Relaxed structures from a DFT study of a regular Zn-O bond near the interface of amorphous HfO2 on amorphous InGaZn4O7

They can include metastable forms and reference structures, such as a clean host or a free molecule. Learned potentials proposed many of the starting structures, and made any amorphous part.

A reaction's end (FGa11HHf40In11O157Zn44), relaxed in HSE06:
265
Lattice="11 0 0 0 11 0 0 0 26.5684" pbc="T T T"
O 4.416 8.621 0.082
F 8.217 4.438 0.178
O 2.936 6.521 0.64
O 10.941 7.12 0.554
In 1.447 2.575 0.832
O 6.767 8.986 0.922
O 9.742 9.514 0.892
Zn 7.334 7.099 1.124
Zn 0.181 10.806 1.07
Zn 5.92 1.833 1.446
O 6.109 5.614 1.387
Zn 2.869 8.42 1.364
O 1.903 10.028 1.422
O 5.177 0.014 1.469
O 1.329 4.527 1.494
In 7.994 10.51 1.551
O 10.845 1.625 1.989
Zn 4.369 6.05 1.964
Zn 3.343 0.133 2.14
O 7.844 1.446 2.216
Zn 10.168 7.911 2.201
O 2.609 1.916 2.465
Zn 5.544 9.213 2.492
O 5.429 3.237 2.653
Zn 6.932 4.428 2.701
Ga 9.291 2.373 2.793
O 8.424 7.273 2.811
O 4.222 7.883 2.823
O 8.891 4.115 2.873
Zn 1.457 5.21 3.253
O 3.437 5.495 3.649
O 7.053 10.004 3.576
Zn 0.982 1.883 3.717
In 3.728 3.255 3.739
O 0.099 6.531 3.693
O 10.279 9.186 3.937
O 3.988 10.598 3.985
In 9.007 5.747 4.189
Zn 5.772 0.26 4.413
Zn 8.204 8.697 4.427
O 9.976 1.867 4.507
O 1.724 3.56 4.453
Ga 3.688 7.169 4.512
O 2.201 8.371 4.643
O 7.028 4.946 4.652
Zn 10.149 10.944 4.741
Ga 0.409 7.964 4.809
O 1.294 0.34 5.102
O 4.979 2.102 5.066
Ga 2.75 10.074 5.176
Zn 6.321 3.413 5.49
O 8.251 7.237 5.704
O 5.038 7.451 5.701
O 10.001 4.973 5.904
Zn 0.995 4.672 5.955
Zn 9.538 3.07 6.09
Zn 6.487 6.185 6.115
O 8.898 10.455 6.132
O 2.254 6.04 6.442
O 6.015 10.888 6.39
O 0.038 7.946 6.597
Ga 1.182 1.36 6.667
O 7.747 2.45 6.739
Zn 4.652 1.322 6.794
Zn 5.349 9.03 6.789
O 0.416 2.98 6.946
O 5.337 4.545 6.927
O 3.354 9.631 6.883
Ga 7.678 0.544 6.957
In 9.434 6.581 7.351
Zn 10.154 9.577 7.375
O 2.836 1.196 7.455
Zn 3.669 5.284 7.523
O 0.154 0.264 7.734
Zn 1.875 7.548 7.669
O 7.615 5.548 8.021
In 6.574 3.676 8.433
O 6.329 8.36 8.385
O 5.247 2.036 8.521
Ga 2.658 10.463 8.477
Zn 0.627 3.896 8.739
O 7.704 0.275 8.762
O 10.675 5.593 8.754
O 9.384 8.401 8.769
O 3.493 6.887 8.915
O 1.486 9.06 8.86
O 2.588 4.137 8.955
Zn 3.313 2.351 9.229
Ga 0.25 0.917 9.46
Zn 4.619 8.36 9.494
Zn 5.737 0.544 9.628
In 6.721 6.464 9.645
O 4.19 10.257 9.614
O 10.685 2.583 9.827
In 7.696 9.351 9.811
O 2.041 0.749 9.861
O 5.352 4.894 10.062
In 10.938 8.942 10.298
Zn 8.257 1.361 10.436
O 7.368 3.127 10.411
O 10.121 10.865 10.397
In 3.309 5.494 10.486
Ga 10.264 5.928 10.486
O 8.419 6.119 10.901
O 6.047 7.988 10.887
O 4.074 2.079 11.054
O 0.507 7.133 11.085
O 6.903 10.983 11.098
Zn 5.571 3.336 11.37
O 8.918 8.865 11.498
In 3.325 10.974 11.542
Zn 8.418 4.266 11.646
O 10.416 4.553 11.723
Zn 10.765 2.624 11.784
O 1.594 9.798 11.947
O 2.293 4.59 12.103
O 3.702 6.893 12.107
Zn 2.047 7.947 12.176
Zn 9.412 10.614 12.245
O 9.078 1.594 12.296
Zn 2.75 2.662 12.417
Zn 8.287 7.389 12.561
Ga 5.152 7.941 12.6
O 4.701 9.732 12.601
Zn 6.365 10.771 12.943
O 1.018 1.832 12.987
Zn 0.561 5.432 13.085
O 5.141 3.997 13.176
O 6.532 7.012 13.437
O 3.715 0.937 13.461
O 8.176 4.089 13.571
Zn 3.487 5.107 13.629
Zn 1.039 10.857 13.699
O 6.538 1.604 13.784
O 1.38 7.111 13.783
Ga 8.264 2.26 13.863
O 9.538 6.651 13.891
O 10.196 9.966 13.882
Zn 6.482 5.068 13.992
Zn 10.735 8.112 14.328
O 7.16 9.575 14.284
O 2.956 3.193 14.425
O 10.929 4.254 14.647
Zn 4.065 10.256 14.613
Hf 4.807 2.225 14.681
O 4.506 8.193 14.728
O 2.177 9.719 14.902
Hf 1.136 2.681 14.998
O 9.295 1.514 15.185
Hf 9.274 5.244 15.349
O 3.101 5.751 15.442
Hf 2.565 7.706 15.421
Hf 8.731 10.315 15.373
Hf 6.499 7.827 15.531
O 0.965 0.847 15.606
O 7.263 5.878 15.627
O 4.764 0.677 16.018
O 5.119 3.763 16.035
O 8.461 8.33 16.104
O 8.196 3.75 16.245
O 0.634 7.938 16.155
O 7.525 0.452 16.542
O 10.23 9.982 16.626
O 1.829 3.296 16.826
Hf 1.29 10.26 16.867
O 5.378 6.544 17.02
O 5.861 9.081 17.006
Hf 3.384 4.615 17.111
O 9.813 6.006 17.131
Hf 8.728 2.05 17.222
O 2.884 8.745 17.195
Hf 6.594 4.691 17.379
Hf 10.077 8.012 17.448
Hf 5.839 0.046 17.662
O 1.929 0.67 18.088
O 10.251 3.491 18.073
Hf 4.457 7.9 18.184
O 10.15 1.008 18.282
O 7.234 2.83 18.325
O 2.964 6.191 18.31
Hf 0.897 2.276 18.528
O 4.873 4.226 18.49
O 0.304 9.36 18.645
O 7.689 5.799 18.767
O 8.743 8.618 18.905
O 7.493 0.245 18.994
O 4.722 9.848 18.96
O 5.072 1.449 19.2
O 2.303 3.765 19.242
Hf 9.566 5.068 19.21
O 0.294 6.809 19.351
Hf 9.363 10.565 19.544
O 5.628 7.377 19.812
Hf 4.173 3.186 20.078
Hf 1.848 5.644 20.09
Hf 7.211 1.933 20.302
Hf 7.661 7.602 20.255
O 8.642 3.606 20.361
Hf 1.06 8.724 20.36
O 0.61 1.966 20.529
Hf 4.342 10.931 20.549
O 2.759 7.548 20.585
O 2.386 10.261 20.572
O 9.002 1.081 20.803
O 10.93 4.633 20.781
O 8.991 6.355 20.961
O 5.894 3.361 21.069
O 10.872 10.304 21.051
O 3.31 1.621 21.167
O 3.599 5.016 21.154
O 8.336 9.456 21.257
O 6.157 0.463 21.409
Hf 9.977 2.704 21.592
Hf 4.683 7.326 21.636
Hf 1.564 0.674 21.828
O 4.725 9.383 21.86
O 6.716 7.887 22.123
O 10.964 7.967 22.073
O 1.41 5.949 22.309
Hf 10.238 5.851 22.489
O 7.893 2.469 22.568
Hf 6.628 9.932 22.624
O 5.677 5.836 22.669
Hf 9.888 9.803 22.835
Hf 6.56 4.045 22.897
O 10.844 1.189 22.959
O 1.792 3.354 22.969
O 1.633 9.733 23.025
Hf 3.057 4.756 23.132
O 10.274 3.893 23.275
O 3.554 7.238 23.344
O 8.259 5.451 23.47
Hf 1.533 7.711 23.477
O 8.279 10.845 23.481
O 4.607 3.449 23.558
O 8.861 8.227 23.75
O 2.329 1.04 23.778
Hf 7.115 7.059 24.107
O 5.739 0.597 24.205
Hf 0.666 2.527 24.416
O 6.075 8.891 24.447
Hf 7.604 1.431 24.517
O 10.969 6.698 24.5
O 7.048 3.395 24.746
O 10.776 9.672 24.731
Hf 4.099 1.939 24.885
O 2.478 5.674 24.875
Zn 9.104 4.188 25.045
Hf 1.848 10.463 25.006
O 9.501 2.055 25.212
O 5.63 6.112 25.276
O 2.165 8.428 25.273
Hf 3.932 7.143 25.459
O 2.465 2.903 25.613
O 3.692 0.035 25.703
Hf 9.858 8.111 25.653
O 0.097 4.022 25.777
O 8.152 7.143 25.912
O 0.799 0.921 26.035
Hf 5.582 10.174 26.038
H 9.671 1.826 26.128
O 7.35 0.331 26.23
Zn 6.175 4.403 26.304
O 5.178 2.625 26.384
Hf 1.103 5.655 26.409

A reaction's end (FGa11HHf40In11O157Zn44), relaxed in HSE06:
265
Lattice="11 0 0 0 11 0 0 0 26.5684" pbc="T T T"
O 4.356 8.653 0.043
O 2.943 6.491 0.612
O 10.961 7.114 0.551
In 1.743 2.518 0.774
F 7.283 3.039 0.823
O 6.709 8.95 0.928
O 9.767 9.509 0.914
Zn 0.192 10.842 1.048
Zn 7.336 7.103 1.134
Zn 2.837 8.383 1.346
Zn 5.415 1.957 1.36
O 1.363 4.449 1.4
O 6.164 5.563 1.363
O 5.205 0.049 1.488
In 7.989 10.438 1.526
H 7.898 1.952 1.559
O 1.859 9.976 1.566
Zn 4.418 6.063 1.927
O 0.145 1.635 2.053
Zn 3.354 0.02 2.179
Zn 10.217 7.928 2.196
O 8.292 1.364 2.268
O 2.861 1.915 2.434
Zn 5.549 9.202 2.542
Zn 7.056 4.31 2.603
O 5.518 3.175 2.798
O 9.078 4.138 2.773
O 8.464 7.28 2.796
O 4.232 7.857 2.807
Ga 9.669 2.454 2.851
Zn 1.494 5.163 3.157
O 3.47 5.478 3.606
O 7.099 10.026 3.552
Zn 1.244 1.782 3.712
O 0.169 6.512 3.661
In 3.815 3.305 3.844
O 10.325 9.174 3.949
O 4.065 10.529 4.001
In 9.069 5.741 4.153
Zn 5.815 0.272 4.425
O 1.79 3.541 4.424
Zn 8.263 8.716 4.438
Ga 3.707 7.128 4.513
O 10.117 1.869 4.573
O 7.14 4.871 4.594
O 2.248 8.351 4.653
Zn 10.22 10.941 4.744
Ga 0.459 7.94 4.794
O 1.398 0.317 5.114
O 5.025 2.068 5.129
Ga 2.825 10.029 5.205
Zn 6.421 3.358 5.463
O 8.293 7.214 5.679
O 5.103 7.419 5.653
Zn 1.062 4.678 5.923
O 10.067 4.968 5.878
Zn 6.545 6.134 6.045
Zn 9.614 3.069 6.127
O 8.944 10.417 6.109
O 2.348 6.041 6.384
O 6.075 10.848 6.39
O 0.092 7.92 6.585
Ga 1.232 1.358 6.669
O 7.817 2.42 6.735
Zn 4.716 1.269 6.838
Zn 5.415 8.981 6.772
O 0.511 2.998 6.945
O 5.397 4.531 6.881
O 3.416 9.577 6.907
Ga 7.739 0.512 6.957
In 9.478 6.568 7.333
Zn 10.22 9.559 7.373
O 2.882 1.155 7.46
Zn 3.736 5.28 7.514
Zn 1.945 7.558 7.638
O 0.15 0.294 7.712
O 7.668 5.524 8.004
In 6.614 3.668 8.42
O 6.375 8.339 8.376
O 5.289 2.029 8.538
Ga 2.705 10.451 8.489
Zn 0.686 3.901 8.739
O 10.718 5.585 8.736
O 7.739 0.26 8.763
O 9.424 8.396 8.759
O 1.493 9.077 8.825
O 2.649 4.141 8.94
O 3.53 6.891 8.889
Zn 3.348 2.346 9.232
Ga 0.278 0.92 9.451
Zn 4.663 8.357 9.491
In 6.765 6.464 9.615
O 4.226 10.252 9.627
Zn 5.772 0.544 9.659
O 10.729 2.591 9.817
In 7.737 9.345 9.812
O 2.069 0.749 9.857
O 5.391 4.897 10.04
In 10.971 8.953 10.301
Zn 8.295 1.352 10.438
O 7.396 3.118 10.401
O 10.148 10.879 10.399
In 3.348 5.504 10.478
Ga 10.3 5.93 10.464
O 8.455 6.123 10.876
O 6.098 7.991 10.874
O 4.102 2.08 11.056
O 0.546 7.132 11.056
O 6.947 10.978 11.11
Zn 5.598 3.343 11.366
O 8.967 8.87 11.494
Zn 8.448 4.268 11.621
In 3.342 10.977 11.552
O 10.443 4.555 11.705
Zn 10.782 2.624 11.778
O 1.607 9.796 11.93
O 2.322 4.603 12.088
O 3.734 6.925 12.067
Zn 2.07 7.947 12.161
O 9.1 1.596 12.304
Zn 9.44 10.617 12.263
Zn 2.762 2.668 12.403
Zn 8.315 7.391 12.537
Ga 5.184 7.959 12.584
O 4.739 9.748 12.591
O 1.036 1.818 12.971
Zn 6.397 10.786 12.961
Zn 0.57 5.439 13.075
O 5.149 4.012 13.169
O 6.567 7.042 13.421
O 3.726 0.938 13.467
O 8.178 4.094 13.539
Zn 3.483 5.088 13.651
Zn 1.051 10.855 13.699
O 6.542 1.621 13.789
O 1.401 7.112 13.765
Ga 8.272 2.265 13.865
O 9.562 6.647 13.86
O 10.213 9.963 13.908
Zn 6.49 5.099 13.953
Zn 10.747 8.102 14.343
O 7.189 9.602 14.312
O 2.953 3.193 14.4
O 10.926 4.24 14.617
Zn 4.085 10.264 14.614
Hf 4.808 2.241 14.687
O 4.535 8.204 14.712
O 2.191 9.726 14.884
Hf 1.134 2.671 14.984
O 9.3 1.518 15.191
Hf 9.261 5.234 15.302
Hf 2.591 7.715 15.396
Hf 8.769 10.301 15.426
O 3.091 5.755 15.456
Hf 6.532 7.852 15.533
O 0.965 0.844 15.615
O 7.252 5.89 15.597
O 4.775 0.692 16.021
O 5.077 3.774 16.047
O 0.66 7.925 16.145
O 8.488 8.327 16.122
O 8.156 3.749 16.2
O 7.554 0.438 16.59
O 10.267 9.959 16.695
O 1.824 3.295 16.8
Hf 1.32 10.242 16.872
O 5.382 6.572 17.009
O 5.885 9.099 17.028
Hf 3.353 4.642 17.145
O 9.784 5.99 17.065
Hf 8.722 2.083 17.211
O 2.928 8.76 17.153
Hf 6.579 4.716 17.353
Hf 10.152 7.962 17.501
Hf 5.834 0.067 17.678
O 10.228 3.493 18.026
O 1.915 0.669 18.1
Hf 4.479 7.93 18.174
O 10.113 1.013 18.302
O 7.221 2.85 18.309
O 2.961 6.243 18.358
Hf 0.875 2.28 18.496
O 4.867 4.283 18.49
O 7.677 5.837 18.724
O 0.467 9.252 18.652
O 8.79 8.64 18.93
O 4.689 9.89 18.974
O 7.43 0.253 19.055
O 5.078 1.492 19.212
O 2.279 3.813 19.179
Hf 9.562 5.1 19.151
O 0.163 6.662 19.192
Hf 9.296 10.606 19.577
O 5.592 7.404 19.837
Hf 4.149 3.248 20.072
Hf 1.775 5.662 20.081
Hf 7.64 7.638 20.247
Hf 7.171 1.993 20.31
O 8.623 3.622 20.343
O 0.558 2.003 20.486
Hf 1.098 8.872 20.462
Hf 4.353 0 20.571
O 2.664 7.537 20.711
O 2.394 10.369 20.669
O 8.939 1.123 20.846
O 10.893 4.654 20.755
O 8.929 6.362 20.938
O 10.822 10.371 21.037
O 3.309 1.709 21.141
O 5.869 3.44 21.062
O 3.455 4.903 21.242
O 8.31 9.505 21.274
O 6.129 0.548 21.477
Hf 9.947 2.756 21.56
Hf 4.671 7.377 21.69
O 4.757 9.43 21.846
Hf 1.546 0.837 21.862
O 10.936 7.933 22.023
O 6.72 7.921 22.135
O 1.342 5.863 22.342
Hf 10.158 5.898 22.469
O 7.828 2.564 22.634
Hf 6.669 9.97 22.619
O 5.674 5.895 22.689
O 1.551 3.036 22.825
Hf 6.454 4.071 22.929
Hf 9.927 9.894 22.888
O 10.789 1.107 23.008
O 1.419 9.7 22.999
Hf 2.754 4.492 23.141
O 10.216 3.941 23.215
O 3.567 7.439 23.382
Hf 1.525 7.66 23.44
O 4.51 3.448 23.528
O 8.229 5.505 23.472
O 8.265 10.912 23.522
O 2.519 0.858 23.699
O 8.841 8.297 23.792
Hf 7.097 7.107 24.127
O 5.679 0.71 24.343
Hf 0.338 2.521 24.527
O 10.934 6.755 24.471
O 6.106 8.968 24.453
Hf 7.69 1.501 24.63
Hf 4.016 1.869 24.787
O 2.408 5.722 24.774
O 10.711 9.768 24.825
O 6.994 3.534 24.86
Zn 8.985 4.185 24.913
Hf 1.802 10.438 24.962
O 9.431 2.154 25.187
O 5.606 6.178 25.297
O 2.076 8.435 25.27
O 2.236 3.022 25.352
Hf 3.888 7.162 25.431
O 10.843 4.207 25.717
Hf 9.859 8.123 25.655
O 3.606 0.078 25.826
O 8.19 7.044 25.933
O 0.846 0.943 26.037
Hf 5.535 10.216 26.045
O 7.317 0.321 26.289
Zn 5.915 4.397 26.297
O 4.668 2.834 26.412
Hf 1.059 5.64 26.357

A reaction's end (FGa11HHf40In11O157Zn44), relaxed in r2SCAN:
265
Lattice="11 0 0 0 11 0 0 0 26.5684" pbc="T T T"
O 4.394 8.595 0.137
O 10.947 7.093 0.552
F 8.763 2.867 0.685
O 2.944 6.453 0.665
In 1.424 2.494 0.866
O 6.761 8.943 0.923
O 9.704 9.468 0.874
Zn 7.347 7.09 1.134
Zn 0.145 10.757 1.054
O 6.176 5.542 1.317
O 1.892 9.971 1.362
Zn 5.937 1.78 1.473
O 1.247 4.465 1.488
Zn 2.859 8.352 1.454
O 5.157 10.966 1.505
In 7.973 10.464 1.642
O 10.82 1.52 1.994
Zn 4.422 5.984 1.985
Zn 3.316 0.067 2.153
Zn 10.158 7.888 2.195
O 7.678 1.309 2.547
O 2.578 1.846 2.496
Ga 9.19 2.392 2.529
O 5.338 3.276 2.526
Zn 5.507 9.121 2.534
Zn 6.886 4.379 2.748
O 8.412 7.267 2.801
O 8.826 4.124 2.928
O 4.207 7.783 2.869
Zn 1.432 5.189 3.231
O 3.422 5.423 3.618
O 6.994 9.879 3.607
Zn 0.889 1.885 3.719
In 3.699 3.214 3.731
O 0.094 6.542 3.66
O 10.241 9.204 3.911
O 4.011 10.585 3.991
In 8.986 5.759 4.198
Zn 5.825 0.288 4.338
O 9.953 1.895 4.443
O 1.688 3.548 4.44
Zn 8.209 8.72 4.511
Ga 3.594 7.051 4.612
O 2.183 8.383 4.566
O 6.97 4.986 4.653
Zn 10.088 10.99 4.667
Ga 0.395 7.995 4.77
O 5.023 2.096 5.014
O 1.282 0.316 5.083
Ga 2.744 10.063 5.154
Zn 6.341 3.416 5.481
O 8.256 7.237 5.726
O 5.011 7.421 5.727
Zn 1.028 4.708 5.922
O 10.033 4.992 5.901
Zn 9.556 3.073 5.992
O 8.879 10.421 6.092
Zn 6.48 6.196 6.152
O 2.364 6.116 6.264
O 6.004 10.886 6.361
Ga 1.177 1.367 6.624
O 0.085 7.965 6.578
Zn 4.666 1.333 6.749
O 7.756 2.458 6.712
Zn 5.359 9.034 6.729
Ga 7.679 0.545 6.921
O 0.445 3.006 6.916
O 5.324 4.523 6.914
O 3.29 9.531 6.878
Zn 10.182 9.595 7.346
O 2.849 1.17 7.403
In 9.464 6.595 7.356
Zn 3.681 5.314 7.486
Zn 1.988 7.693 7.541
O 0.117 0.303 7.706
O 7.614 5.553 7.991
O 6.339 8.372 8.34
In 6.588 3.667 8.413
O 5.232 2.036 8.495
Ga 2.659 10.49 8.458
O 7.707 0.299 8.737
Zn 0.617 3.893 8.702
O 9.404 8.419 8.747
O 10.687 5.591 8.754
O 3.486 6.915 8.847
O 2.584 4.165 8.889
O 1.482 9.1 8.852
Zn 3.315 2.38 9.196
Ga 0.235 0.943 9.436
Zn 4.626 8.381 9.432
Zn 5.749 0.561 9.608
In 6.721 6.473 9.625
O 4.196 10.276 9.586
O 2.037 0.797 9.834
O 10.657 2.61 9.814
In 7.705 9.366 9.785
O 5.335 4.909 10.047
In 10.95 8.956 10.298
Zn 8.275 1.373 10.416
O 7.368 3.137 10.406
In 3.279 5.525 10.445
O 10.106 10.891 10.385
Ga 10.278 5.929 10.487
O 8.424 6.134 10.893
O 6.036 8.016 10.854
O 4.068 2.115 11.034
O 6.903 0.002 11.084
O 0.53 7.131 11.092
Zn 5.569 3.366 11.355
In 3.328 0 11.516
O 8.926 8.88 11.495
Zn 8.409 4.279 11.643
O 10.411 4.562 11.738
Zn 10.766 2.638 11.771
O 1.587 9.812 11.93
O 2.279 4.605 12.078
O 3.703 6.896 12.105
Zn 2.061 7.971 12.178
Zn 9.411 10.636 12.239
O 9.079 1.609 12.292
Zn 2.739 2.68 12.393
Zn 8.294 7.403 12.551
Ga 5.16 7.957 12.569
O 4.705 9.748 12.587
Zn 6.379 10.782 12.931
O 1.013 1.838 12.975
Zn 0.573 5.453 13.073
O 5.141 4.013 13.164
O 6.536 7.028 13.417
O 3.705 0.951 13.453
O 8.177 4.111 13.571
Zn 3.49 5.138 13.597
Zn 1.047 10.874 13.684
O 6.54 1.614 13.78
O 1.385 7.128 13.782
Ga 8.268 2.277 13.863
O 9.537 6.676 13.888
O 10.206 9.981 13.873
Zn 6.475 5.088 13.98
Zn 10.742 8.132 14.322
O 7.158 9.587 14.276
O 2.951 3.219 14.399
O 10.935 4.282 14.643
Zn 4.072 10.27 14.593
Hf 4.803 2.239 14.668
O 4.511 8.216 14.727
O 2.179 9.732 14.886
Hf 1.136 2.7 14.985
O 9.313 1.531 15.182
Hf 9.278 5.263 15.341
O 3.115 5.764 15.422
Hf 2.575 7.72 15.422
Hf 8.736 10.332 15.361
Hf 6.497 7.844 15.525
O 0.979 0.864 15.604
O 7.259 5.895 15.614
O 4.759 0.691 16.016
O 5.117 3.77 16.028
O 8.458 8.351 16.112
O 8.203 3.762 16.242
O 0.637 7.952 16.159
O 7.524 0.467 16.531
O 10.236 10.008 16.62
O 1.838 3.313 16.817
Hf 1.301 10.278 16.862
O 5.371 6.561 17.018
O 5.865 9.098 17.008
Hf 3.397 4.63 17.095
O 9.812 6.027 17.131
Hf 8.73 2.059 17.225
O 2.889 8.771 17.198
Hf 6.6 4.709 17.375
Hf 10.079 8.038 17.452
Hf 5.841 0.062 17.657
O 1.945 0.687 18.087
O 10.255 3.507 18.071
Hf 4.454 7.913 18.195
O 10.157 1.027 18.299
O 7.245 2.856 18.336
O 2.965 6.206 18.298
Hf 0.913 2.296 18.52
O 4.882 4.247 18.492
O 0.304 9.393 18.653
O 7.681 5.808 18.754
O 8.74 8.653 18.918
O 7.505 0.278 18.993
O 4.733 9.866 18.972
O 5.09 1.474 19.212
O 2.313 3.774 19.245
Hf 9.565 5.092 19.188
O 0.3 6.84 19.343
Hf 9.369 10.589 19.563
O 5.633 7.397 19.823
Hf 4.186 3.209 20.082
Hf 1.857 5.658 20.079
Hf 7.207 1.962 20.312
Hf 7.659 7.649 20.28
O 8.642 3.625 20.39
Hf 1.058 8.738 20.366
O 0.635 1.975 20.529
O 2.774 7.569 20.573
O 2.394 10.277 20.559
Hf 4.356 10.948 20.562
O 10.95 4.647 20.741
O 8.987 1.099 20.845
O 9.001 6.387 20.927
O 5.899 3.392 21.104
O 10.88 10.323 21.069
O 3.33 1.64 21.193
O 3.609 5.027 21.157
O 8.345 9.493 21.295
O 6.173 0.48 21.421
Hf 10.009 2.713 21.57
Hf 4.684 7.362 21.652
Hf 1.584 0.671 21.836
O 4.716 9.417 21.898
O 6.713 7.932 22.148
O 10.944 7.984 22.081
O 1.421 5.955 22.296
Hf 10.249 5.869 22.448
O 7.858 2.498 22.669
O 5.701 5.854 22.655
Hf 6.623 9.984 22.689
Hf 6.575 4.066 22.946
Hf 9.876 9.858 22.864
O 10.858 1.172 22.95
O 1.833 3.34 23.001
O 1.67 9.723 23.029
Hf 3.074 4.766 23.138
O 10.315 3.906 23.215
O 8.285 5.493 23.408
O 3.551 7.223 23.352
Hf 1.523 7.71 23.48
O 4.67 3.473 23.641
O 8.277 10.904 23.552
O 2.336 1.021 23.798
O 8.803 8.292 23.812
Hf 7.099 7.059 24.114
O 5.752 0.589 24.208
Hf 0.657 2.49 24.434
O 10.945 6.698 24.478
O 6.057 8.874 24.495
Hf 7.604 1.469 24.64
O 10.795 9.642 24.736
Hf 4.064 1.902 24.871
O 7.239 3.578 24.929
Zn 9.155 4.189 24.904
O 2.459 5.653 24.877
Hf 1.855 10.425 25.038
O 9.575 1.984 25.104
O 5.595 6.088 25.26
O 2.158 8.393 25.29
Hf 3.904 7.135 25.491
O 3.697 0.014 25.723
O 2.451 2.898 25.651
O 0.006 4.051 25.721
Hf 9.838 8.085 25.659
O 8.188 6.957 25.916
O 0.819 0.888 26.038
H 9.504 2.162 26.078
Hf 5.571 10.149 26.09
O 7.326 0.338 26.32
O 5.245 2.535 26.332
Zn 6.003 4.372 26.292
Hf 1.09 5.619 26.416
